Relaxed crystal structures

Ca4SmO(BO3)3 (Cm), relaxed in PBE:
{"group": "Cm", "cell": {"a": 8.16, "b": 16.14, "c": 3.602, "beta": 101.36}, "sites": [["Ca", "4b", 0, 0.113, 0], ["Ca", "4b", 0.1236, 0.3185, 0.3331], ["Sm", "2a", 0.3579, 0, 0.673], ["B", "2a", 0.7353, 0, 0.3744], ["B", "4b", 0.3084, 0.1951, 0.754], ["O", "2a", 0.183, 0, 0.0925], ["O", "2a", 0.5616, 0, 0.2805], ["O", "4b", 0.1523, 0.1714, 0.5562], ["O", "4b", 0.3209, 0.4254, 0.4212], ["O", "4b", 0.3245, 0.2701, 0.943], ["O", "4b", 0.4471, 0.144, 0.7576]]}

LaB3O6 (C2/c), relaxed in PBE:
{"group": "C2/c", "cell": {"a": 10.058, "b": 8.23, "c": 6.596, "beta": 127.48}, "sites": [["La", "4e", 0, 0.798, 0.25], ["B", "4e", 0, 0.2229, 0.25], ["B", "8f", 0.2724, 0.0696, 0.4193], ["O", "8f", 0.1052, 0.1154, 0.2159], ["O", "8f", 0.3973, 0.1861, 0.5107], ["O", "8f", 0.2966, 0.9157, 0.5015]]}

YB3O6 (Ibam), relaxed in PBE:
{"group": "Ibam", "cell": {"a": 6.13, "b": 8.388, "c": 7.805}, "sites": [["Y", "4a", 0, 0, 0.25], ["B", "4b", 0.5, 0, 0.25], ["B", "8j", 0.1192, 0.3146, 0], ["O", "8j", 0.0646, 0.1596, 0], ["O", "16k", 0.153, 0.4, 0.152]]}

CaHf(BO3)2 (R-3), relaxed in PBE:
{"group": "R-3", "cell": {"a": 4.96, "c": 16.284}, "sites": [["Ca", "3a", 0, 0, 0], ["Hf", "3b", 0, 0, 0.5], ["B", "6c", 0, 0, 0.2425], ["O", "18f", 0.2598, -0.0355, 0.2433]]}

BaB4O7 (C2), relaxed in PBE:
{"group": "C2", "cell": {"a": 12.111, "b": 4.337, "c": 4.559, "beta": 113.91}, "sites": [["Ba", "2b", 0, 0.38, 0.5], ["B", "4c", 0.8769, 0.9022, 0.8116], ["B", "4c", 0.7469, 0.8721, 0.1728], ["O", "2a", 0, 0.7931, 0], ["O", "4c", 0.8491, 0.8383, 0.4734], ["O", "4c", 0.864, 0.2275, 0.8652], ["O", "4c", 0.7162, 0.2243, 0.0853]]}

SrB4O7 (C2), relaxed in PBE:
{"group": "C2", "cell": {"a": 11.818, "b": 4.282, "c": 4.475, "beta": 113.04}, "sites": [["Sr", "2b", 0, 0.38, 0.5], ["B", "4c", 0.8783, 0.8951, 0.8065], ["B", "4c", 0.747, 0.8689, 0.1718], ["O", "2a", 0, 0.7761, 0], ["O", "4c", 0.8544, 0.8267, 0.4661], ["O", "4c", 0.8667, 0.2267, 0.8586], ["O", "4c", 0.7205, 0.2243, 0.0995]]}

SrB4O7 (P1), relaxed in PBE:
{"group": "P1", "cell": {"a": 5.644, "b": 4.505, "c": 5.752, "alpha": 102.37, "beta": 71.09, "gamma": 101.77}, "sites": [["Sr", "1a", 0, 0, 0], ["B", "1a", 0.5713, 0.4844, 0.1861], ["B", "1a", 0.1542, 0.4323, 0.4803], ["B", "1a", 0.511, 0.7991, 0.6163], ["B", "1a", 0.6823, 0.3661, 0.7251], ["O", "1a", 0.7497, 0.378, -0.0292], ["O", "1a", 0.3194, 0.3427, 0.2426], ["O", "1a", 0.6494, 0.7303, 0.3408], ["O", "1a", -0.0884, 0.295, 0.5122], ["O", "1a", 0.4787, 0.1212, 0.7007], ["O", "1a", 0.239, 0.6387, 0.6554], ["O", "1a", 0.6327, 0.6804, 0.7564]]}
